Relaxed structures: PbTi on amorphous Al2O3

The learned potential PET-MAD made the oxide and the electrode by melting and quenching. DFT then relaxed the atoms toward forces of 0.1 eV/Å.

A periodic stack of oxide and electrode (Al58O87Pb26Ti25), relaxed in r2SCAN:
196
Lattice="10.5 0 0 0 10.5 0 0 0 27.6505" pbc="T T T"
O 7.971 8.133 0.14
Al 10.313 3.064 0.428
O 2.347 5.666 0.496
O 7.332 5.417 0.722
Al 0.696 6.092 0.696
O 1.598 2.95 1.023
O 4.748 1.457 1.168
O 9.51 1.633 1.231
O 4.537 4.342 1.223
O 10.275 4.682 1.349
O 2.862 9.339 1.344
O 6.946 2.946 1.403
Al 5.368 10.152 1.457
O 7.146 10.449 1.476
Al 10.39 0.096 1.573
Al 7.842 1.506 1.806
Al 7.708 8.739 1.808
Al 3.234 5.304 1.938
Al 5.278 2.914 2.04
O 0.717 7.401 1.959
O 5.924 8.371 1.958
O 1.283 0.795 2.328
Al 2.243 8.117 2.448
O 9.417 9.337 2.395
Al 7.38 5.65 2.478
O 3.509 6.932 2.671
O 8.213 7.207 2.718
Al 2.873 0.127 2.839
Al 1.744 2.628 2.761
Al 9.971 4.474 3.083
O 4.642 10.29 3.117
Al 5.138 7.419 3.212
Al 9.872 7.643 3.213
O 2.49 4.436 3.308
O 8.254 4.361 3.323
O 5.888 5.83 3.414
O 7.856 1.619 3.524
O 3.114 1.812 3.524
O 0.23 3.007 3.652
O 5.74 3.207 3.739
O 2.04 9.271 3.8
O 10.287 5.948 3.86
Al 7.513 3.187 4.455
O 5.159 8.313 4.729
Al 5.34 10.084 4.747
Al 5.282 4.597 4.822
Al 8.354 0.704 4.947
O 10.344 8.084 4.926
O 10.111 0.334 4.95
Al 2.708 4.917 5.093
Al 0.015 2.092 5.205
Al 0.83 9.519 5.171
Al 3.245 1.994 5.287
O 6.941 10.346 5.316
O 4.15 5.979 5.355
O 8.784 2.398 5.603
O 3.865 3.609 5.55
Al 10.407 6.368 5.577
O 4.088 0.462 5.724
O 6.798 4.353 5.737
O 1.606 2.159 5.818
O 1.411 5.59 5.984
Al 4.871 7.375 6.202
O 9.103 5.93 6.577
O 1.678 9.675 6.637
Al 7.48 5.559 6.865
O 6.308 6.821 6.997
Al 3.291 10.004 7.068
O 4.228 8.557 7.316
Pb 2.008 5.678 8.564
Pb 0.385 2.26 8.685
Pb 3.803 1.736 8.874
Pb 6.308 8.508 8.902
Pb 7.053 5.431 10.026
Pb 0.713 8.058 10.042
Pb 8.953 10.308 10.168
Pb 10.193 4.813 10.418
Pb 1.878 0.326 10.699
Ti 2.248 3.442 10.873
Pb 3.923 5.885 11.062
Ti 4.954 3.002 11.2
Pb 5.244 0.129 11.488
Ti 10.299 1.911 11.81
Ti 6.163 7.816 11.904
Ti 3.141 8.643 12.064
Pb 7.626 2.611 12.178
Pb 8.952 7.816 12.433
Ti 1.389 6.546 12.692
Ti 6.205 4.995 12.889
Ti 8.993 5.063 12.947
Ti 7.949 10.41 13.046
Ti 0.36 9.881 13.064
Ti 2.665 1.207 13.366
Ti 3.646 4.043 13.366
Pb 0.951 3.76 13.701
Ti 4.353 6.839 13.813
Ti 5.23 2.051 14.075
Ti 5.431 9.402 14.175
Ti 9.508 1.77 14.424
Ti 7.029 6.994 14.719
Ti 2.335 8.478 14.655
Pb 10.239 6.985 15.152
Pb 7.732 3.97 15.29
Ti 9.046 9.587 15.407
Ti 7.05 0.941 15.541
Ti 2.413 5.76 15.509
Ti 5.025 4.861 15.572
Pb 1.113 0.423 15.835
Ti 2.962 2.817 15.781
Ti 4.019 0.158 16.014
Ti 4.553 7.588 16.304
Pb 6.639 9.216 17.172
Pb 0.711 4.028 17.418
Pb 8.986 1.837 17.549
Pb 5.359 2.393 17.506
Pb 6.936 6.14 17.745
Pb 2.239 8.611 17.817
Pb 3.747 5.283 18.121
Pb 10.067 6.923 18.3
Pb 2.362 1.463 18.566
O 2.789 3.414 20.629
O 4.115 8.193 20.71
Al 3.018 5.115 20.768
O 7.377 4.693 21.016
O 7.102 9.798 21.114
O 9.694 7.914 21.163
O 8.484 2.233 21.412
Al 8.918 4.018 21.36
O 1.88 6.463 21.39
Al 5.535 8.858 21.412
O 6.596 7.362 21.474
O 0.163 3.356 21.577
Al 8.105 8.348 21.638
Al 6.19 5.659 21.786
Al 7.446 0.872 21.943
O 0.966 1.036 21.872
Al 1.93 2.673 21.919
O 4.373 5.452 21.93
Al 3.138 7.666 22.024
Al 0.215 6.871 22.095
Al 9.929 1.712 22.357
O 9.732 5.4 22.359
O 6.099 1.512 22.734
O 2.141 8.976 22.674
O 8.926 0.267 22.878
O 3.048 1.558 22.95
O 4.952 9.487 22.911
Al 1.935 0.168 23.026
O 2.099 4.193 23.166
Al 0.328 4.311 23.322
O 8.055 8.264 23.421
Al 4.654 1.839 23.58
O 6.538 5.593 23.593
Al 3.607 5.015 23.707
O 3.3 7.018 23.755
O 10.331 2.639 23.854
O 4.826 3.584 23.918
O 0.521 7.179 23.907
Al 7.025 7.147 24.302
Al 8.761 9.734 24.341
Al 1.864 8.32 24.354
Al 5.518 9.775 24.5
Al 6.414 4.074 24.557
O 1.225 10.159 24.618
O 7.826 2.977 24.666
O 7.146 10.283 24.892
O 10.198 4.884 24.955
O 5.632 8.019 24.987
O 4.728 0.808 25.081
Al 9.838 6.634 25.26
Al 9.607 3.22 25.364
O 9.565 8.584 25.414
O 9.31 0.782 25.544
Al 7.63 1.363 25.477
O 3.693 5.376 25.484
Al 4.173 7.111 25.591
O 7.961 6.511 25.664
O 2.866 8.36 25.955
Al 0.513 0.484 26.086
O 6.133 4.364 26.292
O 0.604 2.423 26.456
O 3.849 2.898 26.736
O 6.659 1.87 26.811
O 2.249 0.589 26.888
Al 4.95 1.366 26.881
O 8.933 3.482 27.013
Al 4.464 4.721 26.974
O 10.414 6.884 27.002
O 5.148 6.593 27.089
Al 9.574 8.474 27.13
Al 2.276 2.331 27.176
Al 6.955 6.702 27.198
Al 3.12 9.594 27.247
O 4.827 10.031 27.346
Al 7.254 3.7 27.493
O 0.025 9.9 27.576

A periodic stack of oxide and electrode (Al58O87Pb26Ti25), relaxed in r2SCAN:
196
Lattice="10.5 0 0 0 10.5 0 0 0 27.8761" pbc="T T T"
Al 8.523 8.714 0.052
Al 0.312 0.358 0.224
O 5.998 3.45 0.272
O 3.291 4.204 0.326
Al 2.646 5.971 0.44
O 3.909 1.321 0.544
Al 5.663 1.742 0.548
O 8.777 4.676 0.485
O 6.082 5.923 0.522
Al 3.473 10.067 0.811
Al 2.714 2.598 0.882
O 1.703 9.881 1.019
Al 7.099 4.613 1.138
O 0.97 6.022 1.129
Al 1.02 8.046 1.208
Al 5.542 7.558 1.263
O 9.728 8.337 1.387
Al 9.977 5.312 1.64
O 3.861 6.708 1.659
O 4.853 9.389 1.72
O 10.121 1.085 1.774
O 6.07 1.389 2.209
O 7.924 9.748 2.517
O 2.222 2.438 2.587
O 8.84 6.266 2.564
Al 0.431 2.339 2.749
O 0.063 4.061 2.707
O 6.54 7.59 2.694
O 7.205 4.138 2.801
O 1.798 7.846 2.821
Al 6.176 10.149 2.77
Al 8.433 8.033 2.921
Al 9.118 0.428 3.274
Al 3.13 6.633 3.307
Al 6.494 2.679 3.613
O 2.523 5.012 3.724
Al 7.911 5.501 3.939
O 7.76 1.415 4.027
O 4.721 2.915 4.142
O 10.305 1.529 4.157
Al 2.905 3.19 4.189
Al 0.921 8.357 4.234
O 9.96 9.377 4.183
Al 0.659 4.933 4.319
O 5.839 9.526 4.368
Al 6.006 7.625 4.511
O 4.09 7.385 4.622
O 8.076 7.417 4.607
O 6.244 5.796 4.699
O 9.348 4.882 4.829
O 0.754 6.698 4.912
O 1.269 3.425 5.127
O 2 9.233 5.282
O 6.98 3.313 5.367
O 3.155 1.716 5.665
Al 0.214 2.122 5.758
Al 7.753 1.693 5.853
Al 4.794 2.423 5.961
Al 3.248 8.138 6.04
Al 6.226 4.754 6.124
Al 9.859 9.806 6.073
Al 5.808 9.87 6.118
O 8.358 0.08 6.277
Al 2.507 0.195 6.349
O 5.997 1.139 6.318
Al 8.031 7.385 6.401
O 6.439 8.184 6.403
O 0.662 0.542 6.454
O 9.233 2.733 6.545
Al 9.146 4.534 6.557
O 4.078 9.626 6.569
O 9.723 8.098 6.74
O 4.878 3.943 6.815
Al 0.637 6.834 6.755
O 7.706 5.606 6.878
O 2.24 7.305 7.152
O 10.468 5.347 7.322
Pb 2.539 10.487 9.338
Pb 0.811 4.33 9.768
Pb 9.943 1.372 9.965
Pb 3.957 4.042 10.096
Pb 8.983 8.294 10.187
Pb 5.864 10.1 10.285
Pb 7.101 2.715 10.914
Pb 4.54 6.932 10.896
Pb 7.759 5.723 11.28
Pb 1.303 6.868 11.52
Ti 0.607 9.745 11.739
Ti 3.467 9.707 11.824
Pb 1.78 1.95 11.919
Ti 4.629 2.052 12.152
Pb 8.211 10.264 12.421
Ti 5.38 4.808 12.935
Ti 2.76 4.612 13.09
Ti 6.262 7.882 13.106
Pb 9.904 4.091 13.39
Ti 9.06 7.143 13.516
Ti 5.447 10.498 13.54
Ti 3.213 7.619 13.626
Ti 10.241 1.266 13.993
Ti 7.235 2.282 14.14
Ti 2.657 0.388 14.271
Pb 0.571 8.97 14.397
Pb 4.385 2.776 14.839
Ti 1.153 6.047 14.768
Pb 7.019 6.01 15.127
Ti 3.946 5.76 15.409
Pb 7.927 9.945 15.465
Ti 1.352 2.912 15.611
Pb 4.7 8.842 15.728
Ti 9.461 4.838 16.161
Ti 9.094 2.276 16.361
Ti 2.072 8.036 16.497
Ti 6.612 3.697 16.56
Ti 5.863 1.048 16.715
Ti 10.434 0.182 16.767
Pb 9.696 7.552 17.145
Pb 2.562 0.445 17.409
Ti 3.927 2.966 17.635
Pb 1.847 5.242 17.602
Pb 5.045 5.522 18.324
Ti 0.716 2.616 18.475
Ti 3.841 8.124 18.489
Pb 6.7 8.722 18.571
Pb 8.649 4.359 18.797
Pb 8.319 0.994 18.887
Ti 6.201 2.985 19.414
Pb 4.669 0.528 19.543
O 2.934 7.922 20.164
O 0.69 2.144 20.396
Al 10.143 0.828 21.116
Al 4.476 7.456 21.101
O 6.027 3.402 21.31
O 1.305 4.887 21.277
O 6.174 6.889 21.355
Al 2.126 8.755 21.495
O 0.645 9.722 21.455
O 4.029 5.756 21.603
Al 0.553 3.302 21.831
O 9.328 7.241 21.875
Al 5.66 5.055 21.97
Al 0.224 6.124 21.963
O 8.998 0.063 22.262
Al 2.853 4.627 22.293
O 3.821 8.802 22.311
O 9.701 2.326 22.38
Al 7.57 7.029 22.405
O 1.452 7.358 22.46
O 6.668 0.803 22.644
Al 9.618 8.972 22.562
O 2.139 2.99 22.655
Al 5.656 2.292 22.835
Al 8.288 1.563 23.171
O 4.641 3.9 23.208
O 10.289 4.976 23.222
O 6.932 5.559 23.232
O 7.759 8.519 23.276
O 4.32 1.244 23.504
Al 3.962 9.797 23.825
Al 6.98 9.985 23.789
Al 2.663 1.834 23.9
O 7.142 2.889 23.852
O 2.341 0.028 23.97
O 2.785 5.418 23.987
Al 2.087 7.012 24.059
O 10.386 9.153 24.172
Al 7.038 4.462 24.609
Al 0.816 0.023 24.806
O 8.112 0.468 24.784
O 0.839 1.759 24.83
Al 3.977 4.356 24.782
O 3.126 8.187 24.816
O 5.553 9.581 24.839
Al 10.196 5.342 24.887
O 0.66 6.82 25.113
O 2.971 3.015 25.371
O 8.513 4.972 25.462
O 5.513 4.566 25.67
Al 10.428 8.326 25.776
Al 1.342 2.815 26.113
O 0.331 4.259 26.19
O 0.719 9.862 26.433
Al 8.082 0.914 26.49
Al 3.264 7.866 26.513
O 9.101 7.75 26.629
O 8.738 2.42 26.744
Al 5.748 9.601 26.664
Al 9.154 4.012 26.809
O 3.832 6.203 26.847
O 6.365 0.723 27.107
O 4.074 9.298 27.139
Al 4.985 4.864 27.424
O 1.955 7.622 27.609
O 9.019 10.384 27.57
O 1.329 2.019 27.713
O 6.68 8.545 27.785

A periodic stack of oxide and electrode (Al58O87Pb26Ti25), relaxed in r2SCAN:
196
Lattice="10.5 0 0 0 10.5 0 0 0 28.1175" pbc="T T T"
O 4.918 2.504 0.056
O 0.046 7.572 0.224
Al 5.436 4.235 0.308
Al 6.068 8.686 0.282
O 6.071 10.416 0.367
O 0.737 1.831 0.577
Al 2.726 5.594 0.735
Al 0.942 3.606 0.753
O 7.785 8.294 0.768
O 4.529 8.252 1.03
Al 5.964 1.43 1.112
Al 8.195 3.774 1.222
O 0.812 9.752 1.28
O 2.58 3.893 1.471
O 7.657 2.026 1.559
O 9.946 4.092 1.576
O 1.984 6.711 1.938
Al 0.641 7.993 1.948
Al 1.086 0.828 2.035
O 5.167 4.385 2.086
O 5.015 1.723 2.635
Al 3.792 3.193 2.591
O 7.882 4.845 2.573
O 6.35 7.135 2.629
O 9.564 7.124 2.582
Al 7.968 7.991 2.579
Al 8.445 0.983 2.742
Al 4.735 7.931 2.719
O 2.557 1.313 2.807
O 10.184 1.125 3.045
Al 6.291 5.389 3.021
O 7.928 9.801 2.97
Al 9.681 5.322 3.078
Al 3.964 0.57 3.496
O 4.752 9.475 3.612
O 0.902 5.112 3.828
Al 2.052 6.544 3.8
O 3.894 6.77 3.762
O 1.191 8.25 3.784
O 3.428 3.837 4.147
O 8.145 1.507 4.406
O 7.802 7.948 4.646
O 9.04 5.32 4.751
O 6.303 5.483 4.786
Al 7.895 9.681 4.786
Al 10.103 1.246 4.861
Al 0.542 9.14 5.245
O 3.873 0.535 5.315
Al 1.25 4.09 5.346
O 9.491 10.055 5.303
O 1.183 0.381 5.36
O 10.338 2.928 5.368
Al 7.793 6.385 5.359
Al 4.971 9.606 5.455
O 2.432 6.122 5.643
Al 4.245 6.472 5.567
Al 6.978 1.778 5.683
Al 3.992 3.565 5.744
O 6.553 10.465 5.703
O 5.555 2.783 5.796
O 4.787 8.037 6.078
Al 9.224 4.256 6.205
Al 2.469 1.111 6.292
O 2.435 2.908 6.254
Al 6.433 4.392 6.378
O 7.836 3.101 6.534
O 0.472 7.983 6.489
O 4.681 5 6.568
O 0.343 4.963 6.726
O 7.776 5.514 6.882
Al 1.215 6.514 6.935
O 2.626 0.524 7.898
Pb 5.928 7.074 9.205
Pb 2.5 7.336 9.25
Pb 10.078 9.37 9.38
Ti 2.369 10.302 9.515
Pb 10.25 3.134 10.242
Ti 7.282 9.437 10.321
Pb 5.17 1.005 10.373
Pb 9.149 6.735 10.595
Pb 6.211 4.427 10.726
Ti 4.354 8.738 10.937
Pb 2.917 3.014 11.372
Ti 3.856 5.933 11.563
Pb 0.58 0.511 11.756
Pb 7.867 1.666 11.954
Ti 1.748 8.316 11.966
Ti 6.712 7.525 12.193
Ti 8.527 4.412 12.446
Pb 0.923 5.309 12.414
Ti 3.291 0.137 12.642
Ti 8.822 9.162 12.627
Ti 5.983 10.125 12.992
Ti 5.261 2.884 13.242
Ti 4.207 7.964 13.428
Ti 0.072 2.701 13.54
Ti 6.126 5.467 13.786
Ti 9.151 6.681 13.841
Ti 3.335 4.841 14.071
Ti 1.254 10.127 14.428
Ti 7.92 3.294 14.742
Ti 7.083 8.307 14.735
Ti 2.973 2.087 14.799
Pb 1.584 7.305 14.843
Pb 8.849 0.244 15.022
Ti 3.942 9.85 15.293
Pb 5.942 1.189 15.67
Ti 10.414 4.992 15.701
Ti 5.385 3.959 15.857
Ti 7.718 5.864 16.055
Pb 4.829 6.882 16.123
Ti 9.628 8.031 16.099
Pb 0.403 2.172 16.338
Pb 2.694 4.294 16.996
Pb 2.095 10.167 17.415
Pb 7.928 3.409 17.763
Pb 6.971 8.469 17.944
Pb 1.618 7.083 18.071
Pb 4.267 1.973 18.221
Pb 9.663 10.302 18.252
Pb 5.639 5.451 18.728
Pb 9.198 6.358 18.672
Pb 0.349 3.594 19.108
O 2.168 4.925 21.051
O 9.378 2.953 21.181
O 5.685 10.111 21.198
O 1.074 7.698 21.266
Al 2.433 6.591 21.382
O 4.009 7.401 21.513
O 6.372 2.665 21.666
Al 7.927 3.628 21.696
O 7.911 5.466 21.719
Al 9.226 6.772 21.712
O 1.354 2.172 21.805
Al 4.525 9.055 21.874
O 2.947 10.034 21.853
Al 6.527 0.833 22.048
Al 1.341 9.233 22.028
O 0.079 10.45 21.986
O 8.59 8.318 22.081
Al 10.118 1.736 22.185
O 3.712 2.65 22.226
Al 2.18 3.681 22.208
O 8.251 0.797 22.373
Al 2.689 1.176 22.457
Al 5.173 3.457 22.725
Al 9.073 9.796 22.746
O 5.304 5.279 22.855
O 2.499 6.433 23.223
Al 7.034 5.453 23.262
O 9.989 6.351 23.328
Al 4.235 6.737 23.426
O 7.638 3.779 23.53
O 4.891 8.464 23.612
O 5.738 0.652 23.666
O 1.221 8.796 23.76
O 10.208 2.431 23.89
Al 1.027 7.048 23.906
O 2.16 3.806 24.017
O 2.062 0.878 24.095
O 5.077 3.264 24.539
O 7.465 6.498 24.524
O 9.518 10.034 24.487
Al 8.798 3.105 24.743
Al 1.355 2.363 24.914
Al 0.823 10.181 24.897
Al 5.984 1.8 24.991
Al 5.191 9.744 24.957
Al 3.56 4.126 25.132
Al 9.337 6.117 25.117
O 4.106 5.887 25.192
O 7.739 1.739 25.442
O 0.596 6.557 25.522
O 6.964 9.437 25.484
O 9.256 4.476 25.644
Al 8.411 0.061 25.765
Al 7.174 7.685 25.765
O 4.904 0.819 25.958
O 0.519 1.246 26.024
O 4.122 8.745 26.065
O 2.854 2.86 26.198
O 8.805 7.475 26.326
O 1.209 9.364 26.453
Al 4.298 6.889 26.71
O 6.007 7.408 27.032
Al 3.778 1.592 27.082
Al 0.983 6.662 27.187
Al 2.814 9.124 27.169
O 9.287 10.159 27.289
O 2.64 7.289 27.454
Al 0.674 0.318 27.556
O 2.777 0.313 27.741
O 1.3 5.051 27.843
Al 9.147 8.437 27.774
O 4.246 5.408 27.863
O 7.107 4.22 28.087

A periodic stack of oxide and electrode (Al58O87Pb26Ti25), relaxed in r2SCAN:
196
Lattice="10.5 0 0 0 10.5 0 0 0 28.4776" pbc="T T T"
O 7.899 9.842 0.059
O 4.539 2.981 0.22
Al 3.631 1.454 0.26
Al 9.226 5.518 0.513
Al 2.01 5.672 0.494
O 5.596 7.692 0.464
O 5.002 0.142 0.556
Al 4.363 9.001 0.676
Al 6.148 3.403 0.817
O 8.622 3.825 0.795
Al 9.724 9.818 0.771
Al 6.704 0.221 0.999
O 9.783 1.045 1.031
O 7.073 1.923 1.037
O 0.359 5.253 1.023
O 1.093 9.747 1.028
O 8.11 6.638 1.054
O 2.167 7.298 1.202
Al 1.152 1.038 1.54
Al 6.53 6.627 1.638
O 5.719 4.976 1.69
Al 8.853 2.329 1.823
O 2.972 1.492 2.069
O 2.529 4.73 2.051
O 9.348 8.964 2.249
O 3.891 9.097 2.378
O 0.293 2.7 2.516
Al 0.826 4.403 2.572
O 6.691 9.916 2.627
Al 4.171 4.917 2.68
Al 2.819 7.738 2.786
O 4.13 6.589 3.244
O 0.769 0.298 3.334
O 6.805 7.357 3.259
Al 7.936 8.783 3.321
O 8.114 2.217 3.37
Al 0.138 9.161 3.479
Al 5.077 9.858 3.533
Al 3.633 2.16 3.588
O 5.059 1.088 3.902
O 4.499 3.695 3.851
O 1.493 8.052 3.911
O 0.064 4.942 3.989
Al 0.597 1.851 4.107
Al 6.834 1.588 4.357
Al 5.415 7.147 4.405
O 2.15 2.644 4.538
O 9.238 8.71 4.582
O 4.999 8.739 4.821
O 7.529 0.247 5.228
O 5.81 5.762 5.379
O 2.335 5.807 5.488
O 10.263 1.436 5.566
O 6.537 2.821 5.578
Al 10.219 5.152 5.66
Al 1.593 7.356 5.655
Al 2.353 4.084 5.8
Al 5.273 4.071 5.859
O 10.43 6.858 6.15
O 8.575 4.784 6.187
Al 8.812 0.593 6.296
Al 9.179 8.12 6.258
O 3.796 3.625 6.564
O 0.701 3.889 6.554
Al 7.155 5.873 6.59
O 1.817 8.789 6.613
O 7.683 7.467 6.72
Al 7.676 3.364 6.823
O 9.671 9.674 7.037
Al 0.128 2.327 7.141
Al 0.907 10.022 7.302
O 8.803 2.132 7.365
O 6.431 4.474 7.42
O 1.097 1.106 7.864
Pb 6.128 10.337 8.417
Pb 4.573 2.534 9.298
Pb 5.337 5.598 10.4
Pb 7.261 1.492 10.679
Pb 0.879 4.114 10.747
Pb 5.534 8.753 10.88
Pb 2.767 7.345 11.547
Pb 10.29 0.986 11.55
Pb 3.022 2.02 11.848
Ti 8.644 3.872 11.755
Ti 5.908 3.598 12.342
Pb 7.761 6.478 12.29
Ti 2.973 4.783 12.968
Ti 0.154 5.792 12.978
Ti 8.153 9.302 12.95
Pb 5.685 0.579 13.187
Pb 0.398 8.51 13.188
Ti 2.946 10.036 13.242
Ti 0.103 3.215 13.612
Ti 8.212 1.838 13.672
Ti 5.343 8.323 13.851
Ti 7.859 4.309 14.364
Ti 4.363 2.845 14.517
Ti 2.536 7.034 14.603
Ti 9.976 0.14 14.696
Pb 5.15 5.575 14.708
Ti 7.711 7.239 15.189
Pb 1.894 1.612 15.271
Ti 7.281 9.824 15.506
Ti 2.399 4.418 15.605
Pb 10.098 5.297 15.7
Ti 2.052 9.3 15.711
Ti 4.444 0.167 15.793
Pb 6.702 2.232 16.145
Ti 10.347 8.031 16.117
Ti 9.586 2.509 16.164
Ti 5.038 8.095 16.505
Ti 4.037 2.586 17.32
Pb 2.223 6.812 17.548
Pb 6.628 5.687 17.602
Pb 10.183 0.232 17.698
Pb 8.166 8.376 18.044
Pb 1.251 3.595 18.342
Pb 2.916 10.142 18.314
Pb 6.098 10.499 18.384
Ti 9.642 5.993 18.458
Ti 4.019 4.895 18.792
Pb 6.774 3.004 19.122
Ti 0.514 8.403 19.08
Pb 4.931 7.78 19.549
Pb 3.542 2.119 20.099
O 8.971 5.495 20.213
O 4.273 4.605 20.586
Al 9.743 6.979 21.016
O 0.503 8.319 21.085
Al 9.752 4.307 21.231
O 10.464 2.702 21.496
O 0.262 5.621 21.893
Al 1.648 2.409 22.029
O 8.481 7.807 22.048
O 8.44 0.54 22.143
Al 4.842 5.154 22.107
O 6.429 5.953 22.091
O 8.413 3.726 22.359
Al 9.132 2.042 22.486
Al 1.151 8.752 22.648
O 3.468 6.074 22.749
Al 8.677 9.466 22.745
O 1.62 0.861 22.804
Al 1.736 5.568 22.88
O 2.858 9.114 22.87
Al 7.216 4.728 23.113
Al 7.005 7.343 23.1
O 1.867 3.813 23.203
O 5.645 3.921 23.32
Al 3.15 0.373 23.447
O 10.285 9.428 23.549
O 1.405 7.169 23.686
Al 3.528 7.644 23.693
O 5.322 7.782 23.704
O 3.693 2.055 23.908
O 7.374 9.052 23.895
O 9.537 2.1 24.214
O 7.722 6.006 24.275
Al 5.268 2.606 24.522
Al 5.794 9.221 24.644
O 4.338 10.2 24.598
Al 2.751 3.515 24.802
O 6.706 1.729 24.972
O 10.219 5.071 25.11
O 2.392 5.331 25.234
Al 10.3 3.306 25.316
Al 10.411 9.406 25.303
Al 8.344 1.391 25.38
Al 0.913 6.448 25.397
O 10.025 7.631 25.517
O 3.26 7.891 25.466
O 1.416 2.673 25.737
Al 8.774 6.316 25.709
O 4.328 3.53 25.751
O 8.906 10.248 25.901
O 1.343 10.187 25.951
Al 3.712 9.58 26.267
O 5.521 9.004 26.412
O 9.026 2.654 26.5
Al 3.231 6.376 26.492
O 7.655 7.521 26.628
Al 1.845 1.216 26.717
O 5.031 6.092 26.653
O 3.551 0.798 26.929
Al 8.503 8.97 27.141
O 8.93 5.329 27.236
O 1.514 6.844 27.201
Al 5.975 7.458 27.153
Al 4.713 4.29 27.292
Al 8.199 3.76 27.526
O 6.495 3.997 27.627
O 3.208 5.111 27.857
O 10.11 8.72 27.873
O 3.177 8.858 27.877
Al 1.449 8.408 28.323
O 1.776 1.665 28.416
